Relaxed surfaces of ScHf9N12 (P2/m)

Miller indices refer to the conventional cell with roughly a = 10.7 Å, b = 3.2 Å, c = 8.8 Å, beta = 113.0°. A slab's termination, or an adsorbate's site, needn't be the most stable one. Unless it was free, the lattice is the bulk crystal's, which may come from another functional.

A (310) slab (36 Hf, 48 N and 4 Sc atoms), relaxed in RPBE:
88
Lattice="8.9665 0 0 -4.196 13.7943 0 0 0 22.3847" pbc="T T F"
N 2.622 11.331 7.347
N 4.717 4.442 7.386
N 4.546 0.049 7.739
Hf 4.845 2.342 7.692
Hf 2.721 9.195 7.703
N 2.461 2.416 7.751
N 0.239 4.728 7.773
Hf 2.677 4.738 7.812
N 2.463 6.937 7.764
Sc 0.293 6.99 7.842
N 0.377 9.363 7.777
Hf 0.609 11.614 7.79
N -1.87 11.661 7.774
Hf 2.388 0.112 7.869
N 0.254 0.219 7.895
Hf 0.116 2.555 7.905
N 6.954 2.716 7.873
Hf 6.723 4.934 7.936
N -1.853 7.137 7.913
Hf -1.965 9.381 7.912
N 4.854 9.607 7.887
Hf 4.602 11.798 7.906
N 4.735 2.28 9.752
N 2.633 9.167 9.752
Hf 4.9 0.086 9.932
N 2.593 4.717 9.934
Hf 2.776 6.975 9.932
N 0.507 11.624 9.904
N 2.468 0.173 9.997
N 0.203 2.528 10.008
Hf 2.616 2.477 10.039
N -1.887 9.416 10.011
Hf 0.502 9.366 10.044
N 4.811 11.784 10.022
Hf 0.019 0.23 10.084
Hf 6.808 2.657 10.137
Sc 0.292 4.813 10.085
N 6.926 4.891 10.052
Hf -2.039 7.126 10.1
N 0.367 7.081 10.057
Hf 4.723 9.528 10.122
Hf -1.808 11.677 10.097
N 6.93 0.461 10.268
N 4.829 7.344 10.306
N 4.712 0.012 12.079
N 2.611 6.895 12.117
Hf 2.733 4.699 12.248
Hf 2.614 0.231 12.285
N 0.207 0.275 12.328
Sc 0.282 2.543 12.3
N 2.615 2.465 12.333
Hf 6.925 4.879 12.346
Hf 0.556 7.126 12.301
Hf -1.813 9.474 12.288
Hf 0.622 11.623 12.262
Hf 4.843 11.785 12.341
N 0.372 4.828 12.376
N -1.894 7.183 12.387
N 0.534 9.367 12.363
N -1.734 11.734 12.374
Hf 6.765 0.381 12.453
N 6.948 2.639 12.451
Hf 4.641 7.27 12.453
N 4.838 9.526 12.481
N 4.806 5.076 12.633
N 2.713 11.983 12.632
Hf 2.818 2.422 14.449
N 2.427 0.219 14.472
Sc 0.281 0.366 14.543
N 2.587 4.64 14.512
Hf 0.458 4.801 14.48
N 0.32 7.137 14.49
Hf -1.814 7.244 14.516
Hf 0.743 9.352 14.478
N 0.491 11.543 14.497
Hf -1.656 11.769 14.473
N 7.078 0.419 14.621
N 0.335 2.628 14.612
Hf 6.864 2.618 14.573
N 7.08 4.94 14.634
N 4.995 7.307 14.646
N -1.751 9.49 14.611
Hf 4.736 9.537 14.595
N 4.968 11.787 14.607
Hf 4.696 5.014 14.693
Hf 2.624 11.956 14.682
N 4.824 2.915 14.998
N 2.723 9.819 15.038

A (310) slab with H added as an adsorbate (1 H, 36 Hf, 48 N and 4 Sc atoms), relaxed in RPBE with the first 44 atoms held:
89
Lattice="8.9665 0 0 -4.196 13.7943 0 0 0 22.3847" pbc="T T F"
N 4.717 4.442 6.136
N 2.622 11.331 6.097
Hf 4.845 2.342 6.442
N 4.546 0.049 6.489
N 2.461 2.416 6.501
N 0.239 4.728 6.523
N 2.463 6.937 6.514
Hf 2.721 9.195 6.453
N 0.377 9.363 6.527
Hf 0.609 11.614 6.54
N -1.87 11.661 6.524
Hf 2.388 0.112 6.619
N 0.254 0.219 6.645
N 6.954 2.716 6.623
Hf 2.677 4.738 6.562
Sc 0.293 6.99 6.592
N 4.854 9.607 6.637
Hf 0.116 2.555 6.655
Hf 6.723 4.934 6.686
N -1.853 7.137 6.663
Hf -1.965 9.381 6.662
Hf 4.602 11.798 6.656
N 4.735 2.28 8.502
N 2.633 9.167 8.502
Hf 4.9 0.086 8.682
N 2.468 0.173 8.747
N 2.593 4.717 8.684
Hf 2.776 6.975 8.682
N 0.507 11.624 8.654
Hf 0.019 0.23 8.834
N 0.203 2.528 8.758
Hf 2.616 2.477 8.789
Sc 0.292 4.813 8.835
N 6.926 4.891 8.802
Hf -2.039 7.126 8.85
N 0.367 7.081 8.807
N -1.887 9.416 8.761
Hf 0.502 9.366 8.794
Hf -1.808 11.677 8.847
N 4.811 11.784 8.772
Hf 6.808 2.657 8.887
Hf 4.723 9.528 8.872
N 6.93 0.461 9.018
N 4.829 7.344 9.056
N 4.711 0.018 10.832
N 2.617 6.9 10.867
Hf 2.614 0.227 11.034
Sc 0.285 2.547 11.027
Hf 2.718 4.703 11.001
Hf 0.559 7.135 11.035
Hf -1.812 9.47 11.039
Hf 0.622 11.62 11.005
N 0.204 0.264 11.073
N 2.609 2.467 11.096
N 0.374 4.836 11.117
Hf 6.955 4.883 11.094
N -1.893 7.184 11.136
N 0.536 9.37 11.11
N -1.732 11.729 11.121
Hf 4.842 11.779 11.081
Hf 6.765 0.38 11.2
N 6.948 2.636 11.221
Hf 4.645 7.269 11.191
N 4.833 9.513 11.231
N 4.811 5.058 11.419
N 2.71 11.978 11.382
N 2.419 0.222 13.235
Hf 2.659 2.422 13.186
Hf 0.469 4.87 13.219
N 0.322 7.125 13.249
Hf 0.743 9.354 13.221
Hf -1.653 11.755 13.219
Sc 0.279 0.299 13.281
Hf 7.022 2.621 13.305
N 2.597 4.647 13.275
Hf -1.808 7.249 13.262
Hf 4.738 9.54 13.339
N 0.489 11.543 13.259
N 7.084 0.432 13.381
N 0.351 2.623 13.377
N 7.075 4.942 13.409
Hf 4.713 5.073 13.449
N 4.985 7.272 13.413
N -1.763 9.485 13.366
N 4.962 11.783 13.365
Hf 2.617 11.944 13.43
N 2.723 9.813 13.781
N 4.826 2.879 13.948
H 4.833 2.471 14.897

A (310) slab with H added as an adsorbate (1 H, 36 Hf, 48 N and 4 Sc atoms), relaxed in RPBE with the first 44 atoms held:
89
Lattice="8.9665 0 0 -4.196 13.7943 0 0 0 22.3847" pbc="T T F"
N 4.717 4.442 6.136
N 2.622 11.331 6.097
Hf 4.845 2.342 6.442
N 4.546 0.049 6.489
N 2.461 2.416 6.501
N 0.239 4.728 6.523
N 2.463 6.937 6.514
Hf 2.721 9.195 6.453
N 0.377 9.363 6.527
Hf 0.609 11.614 6.54
N -1.87 11.661 6.524
Hf 2.388 0.112 6.619
N 0.254 0.219 6.645
N 6.954 2.716 6.623
Hf 2.677 4.738 6.562
Sc 0.293 6.99 6.592
N 4.854 9.607 6.637
Hf 0.116 2.555 6.655
Hf 6.723 4.934 6.686
N -1.853 7.137 6.663
Hf -1.965 9.381 6.662
Hf 4.602 11.798 6.656
N 4.735 2.28 8.502
N 2.633 9.167 8.502
Hf 4.9 0.086 8.682
N 2.468 0.173 8.747
N 2.593 4.717 8.684
Hf 2.776 6.975 8.682
N 0.507 11.624 8.654
Hf 0.019 0.23 8.834
N 0.203 2.528 8.758
Hf 2.616 2.477 8.789
Sc 0.292 4.813 8.835
N 6.926 4.891 8.802
Hf -2.039 7.126 8.85
N 0.367 7.081 8.807
N -1.887 9.416 8.761
Hf 0.502 9.366 8.794
Hf -1.808 11.677 8.847
N 4.811 11.784 8.772
Hf 6.808 2.657 8.887
Hf 4.723 9.528 8.872
N 6.93 0.461 9.018
N 4.829 7.344 9.056
N 4.707 0.002 10.828
N 2.61 6.89 10.864
Hf 2.735 4.702 11.002
Hf 0.597 11.627 11.043
Hf 2.602 0.192 11.06
N 0.208 0.269 11.079
Sc 0.285 2.544 11.053
N 2.61 2.462 11.082
N 0.371 4.828 11.13
Hf 6.924 4.877 11.097
Hf 0.552 7.127 11.056
N -1.892 7.186 11.139
N 0.536 9.362 11.123
Hf -1.808 9.505 11.051
N -1.734 11.731 11.12
Hf 4.862 11.781 11.121
Hf 6.762 0.37 11.205
N 6.948 2.636 11.202
Hf 4.64 7.276 11.207
N 4.837 9.528 11.246
N 4.807 5.079 11.386
N 2.711 11.985 11.386
N 2.42 0.242 13.213
Hf 2.818 2.416 13.199
Hf 0.457 4.798 13.234
N 0.322 7.137 13.236
Hf 0.747 9.346 13.247
N 0.501 11.526 13.232
Sc 0.283 0.367 13.314
Hf 6.859 2.613 13.324
N 2.587 4.643 13.253
Hf -1.815 7.254 13.264
N -1.752 9.479 13.342
N 4.951 11.783 13.323
N 7.079 0.423 13.368
N 0.338 2.628 13.356
N 7.083 4.939 13.376
Hf 4.694 5.015 13.446
N 4.996 7.308 13.393
Hf 4.743 9.54 13.364
Hf 2.629 11.95 13.435
Hf -1.626 11.775 13.499
N 4.824 2.919 13.743
N 2.727 9.819 13.789
H -1.724 11.791 15.406

A (310) slab with S added as an adsorbate (36 Hf, 48 N, 1 S and 4 Sc atoms), relaxed in RPBE with the first 44 atoms held:
89
Lattice="8.9665 0 0 -4.196 13.7943 0 0 0 22.3847" pbc="T T F"
N 4.717 4.442 6.136
N 2.622 11.331 6.097
Hf 4.845 2.342 6.442
N 4.546 0.049 6.489
N 2.461 2.416 6.501
N 0.239 4.728 6.523
N 2.463 6.937 6.514
Hf 2.721 9.195 6.453
N 0.377 9.363 6.527
Hf 0.609 11.614 6.54
N -1.87 11.661 6.524
Hf 2.388 0.112 6.619
N 0.254 0.219 6.645
N 6.954 2.716 6.623
Hf 2.677 4.738 6.562
Sc 0.293 6.99 6.592
N 4.854 9.607 6.637
Hf 0.116 2.555 6.655
Hf 6.723 4.934 6.686
N -1.853 7.137 6.663
Hf -1.965 9.381 6.662
Hf 4.602 11.798 6.656
N 4.735 2.28 8.502
N 2.633 9.167 8.502
Hf 4.9 0.086 8.682
N 2.468 0.173 8.747
N 2.593 4.717 8.684
Hf 2.776 6.975 8.682
N 0.507 11.624 8.654
Hf 0.019 0.23 8.834
N 0.203 2.528 8.758
Hf 2.616 2.477 8.789
Sc 0.292 4.813 8.835
N 6.926 4.891 8.802
Hf -2.039 7.126 8.85
N 0.367 7.081 8.807
N -1.887 9.416 8.761
Hf 0.502 9.366 8.794
Hf -1.808 11.677 8.847
N 4.811 11.784 8.772
Hf 6.808 2.657 8.887
Hf 4.723 9.528 8.872
N 6.93 0.461 9.018
N 4.829 7.344 9.056
N 4.688 0.005 10.83
N 2.615 6.899 10.87
Hf 2.755 4.706 11.001
Hf 0.561 7.113 11.044
Hf 0.591 11.635 11.039
Hf 2.582 0.191 11.062
N 0.186 0.28 11.064
N 2.603 2.463 11.087
Sc 0.282 2.551 11.055
N 0.37 4.829 11.123
Hf 6.902 4.881 11.092
N -1.895 7.183 11.134
N 0.554 9.355 11.093
Hf -1.803 9.49 11.063
Hf 4.793 11.739 11.138
Hf 6.744 0.387 11.203
N 6.937 2.643 11.199
N 4.893 9.555 11.227
N -1.762 11.722 11.159
Hf 4.624 7.352 11.26
N 4.805 5.11 11.4
N 2.671 11.989 11.372
N 2.404 0.215 13.237
Hf 2.801 2.413 13.201
N 2.587 4.647 13.248
Hf 0.457 4.803 13.229
N 0.345 7.121 13.221
Hf 0.743 9.329 13.222
N -1.585 9.4 13.19
N 0.46 11.526 13.241
N 4.86 11.876 13.218
Sc 0.256 0.35 13.302
N 0.346 2.631 13.343
Hf 6.847 2.626 13.324
Hf -1.798 7.255 13.262
N 7.055 0.437 13.363
N 7.084 4.934 13.372
N 5.015 7.347 13.422
Hf 2.593 11.971 13.44
Hf 4.686 5.028 13.46
Hf -1.682 11.72 13.487
N 4.815 2.933 13.741
Hf 4.77 9.626 13.677
N 2.735 9.86 13.844
S -2.78 10.695 15.578

A (310) slab with S added as an adsorbate (36 Hf, 48 N, 1 S and 4 Sc atoms), relaxed in RPBE with the first 44 atoms held:
89
Lattice="8.9665 0 0 -4.196 13.7943 0 0 0 22.3847" pbc="T T F"
N 4.717 4.442 6.136
N 2.622 11.331 6.097
Hf 4.845 2.342 6.442
N 4.546 0.049 6.489
N 2.461 2.416 6.501
N 0.239 4.728 6.523
N 2.463 6.937 6.514
Hf 2.721 9.195 6.453
N 0.377 9.363 6.527
Hf 0.609 11.614 6.54
N -1.87 11.661 6.524
Hf 2.388 0.112 6.619
N 0.254 0.219 6.645
N 6.954 2.716 6.623
Hf 2.677 4.738 6.562
Sc 0.293 6.99 6.592
N 4.854 9.607 6.637
Hf 0.116 2.555 6.655
Hf 6.723 4.934 6.686
N -1.853 7.137 6.663
Hf -1.965 9.381 6.662
Hf 4.602 11.798 6.656
N 4.735 2.28 8.502
N 2.633 9.167 8.502
Hf 4.9 0.086 8.682
N 2.468 0.173 8.747
N 2.593 4.717 8.684
Hf 2.776 6.975 8.682
N 0.507 11.624 8.654
Hf 0.019 0.23 8.834
N 0.203 2.528 8.758
Hf 2.616 2.477 8.789
Sc 0.292 4.813 8.835
N 6.926 4.891 8.802
Hf -2.039 7.126 8.85
N 0.367 7.081 8.807
N -1.887 9.416 8.761
Hf 0.502 9.366 8.794
Hf -1.808 11.677 8.847
N 4.811 11.784 8.772
Hf 6.808 2.657 8.887
Hf 4.723 9.528 8.872
N 6.93 0.461 9.018
N 4.829 7.344 9.056
N 4.709 0 10.821
N 2.608 6.889 10.863
N 0.202 0.249 11.038
Hf 2.738 4.708 11.006
Hf 2.579 0.2 11.056
Sc 0.286 2.512 11.087
N 2.593 2.473 11.064
N 0.369 4.824 11.139
Hf 6.929 4.873 11.11
Hf 0.55 7.128 11.065
N -1.89 7.186 11.142
N 0.522 9.363 11.132
Hf -1.815 9.509 11.051
Hf 0.582 11.647 11.079
N -1.747 11.741 11.149
Hf 4.843 11.8 11.141
Hf 6.786 0.363 11.225
N 6.966 2.631 11.221
Hf 4.642 7.272 11.206
N 4.833 9.516 11.229
N 4.812 5.075 11.384
N 2.69 11.994 11.4
N 2.447 0.314 13.122
Hf 2.819 2.417 13.197
N 2.596 4.657 13.241
Hf 0.463 4.792 13.246
N 0.32 7.142 13.235
N 4.887 11.715 13.24
Hf -1.821 7.266 13.27
Hf 0.724 9.354 13.262
N 0.476 11.534 13.258
N 7.122 0.419 13.398
N 0.377 2.624 13.398
Hf 6.872 2.595 13.351
N 7.096 4.938 13.377
Hf 4.701 5.01 13.447
N 4.994 7.299 13.386
N -1.769 9.488 13.368
Hf 4.719 9.536 13.361
Hf 2.62 11.945 13.458
Hf -1.681 11.831 13.576
Sc 0.361 0.311 13.657
N 4.839 2.918 13.733
N 2.704 9.81 13.791
S -2.573 12.694 15.668
